Relaxed structures from a DFT study of a free-standing 1.2 nm diameter [100] nanowire of TaP (I41md); 24 atoms per repeat

They can include metastable forms, forms that only their symmetry keeps from distorting, and reference structures, such as a clean host or a free molecule. Many lattices were held, and may come from another functional.

A wire (12 P and 12 Ta atoms), relaxed in PBEsol:
24
Lattice="3.3248 0 0 0 22.8 0 0 -11.4 19.7454" pbc="T F F"
P 0 4.936 5.091
P 0 8.276 5.133
Ta 1.662 6.602 6.099
Ta 1.662 3.593 6.254
Ta 1.662 9.668 6.325
P 0 3.101 8.014
P 0 6.473 7.985
P 0 9.72 8.099
Ta 1.662 11.302 8.798
Ta 1.662 4.838 8.909
Ta 1.662 8.094 8.944
Ta 1.662 1.588 9.095
P 1.662 -0.104 10.734
P 1.662 3.21 10.85
P 1.662 6.51 10.814
P 1.662 9.87 10.76
Ta 0 4.881 11.748
Ta 0 8.181 11.73
Ta 0 1.568 11.784
P 1.662 4.891 13.604
P 1.662 8.119 13.646
P 1.662 1.683 13.705
Ta 0 3.311 14.426
Ta 0 6.489 14.396

A wire (12 P and 12 Ta atoms, net moment 0.1 μB), relaxed in r2SCAN:
24
Lattice="3.3248 0 0 0 22.8 0 0 -11.4 19.7454" pbc="T F F"
P 0 4.936 4.925
P 0 8.303 5.069
Ta 1.662 6.606 6.045
Ta 1.662 3.711 6.255
Ta 1.662 9.659 6.302
P 0 2.991 7.936
P 0 6.479 7.955
P 0 9.763 8.075
Ta 1.662 11.323 8.821
Ta 1.662 4.821 8.884
Ta 1.662 8.108 8.937
Ta 1.662 1.573 9.139
P 1.662 -0.146 10.754
P 1.662 6.51 10.819
P 1.662 9.876 10.78
P 1.662 3.207 10.872
Ta 0 8.198 11.748
Ta 0 1.527 11.801
Ta 0 4.883 11.785
P 1.662 4.887 13.679
P 1.662 8.178 13.699
P 1.662 1.614 13.759
Ta 0 6.525 14.435
Ta 0 3.268 14.47
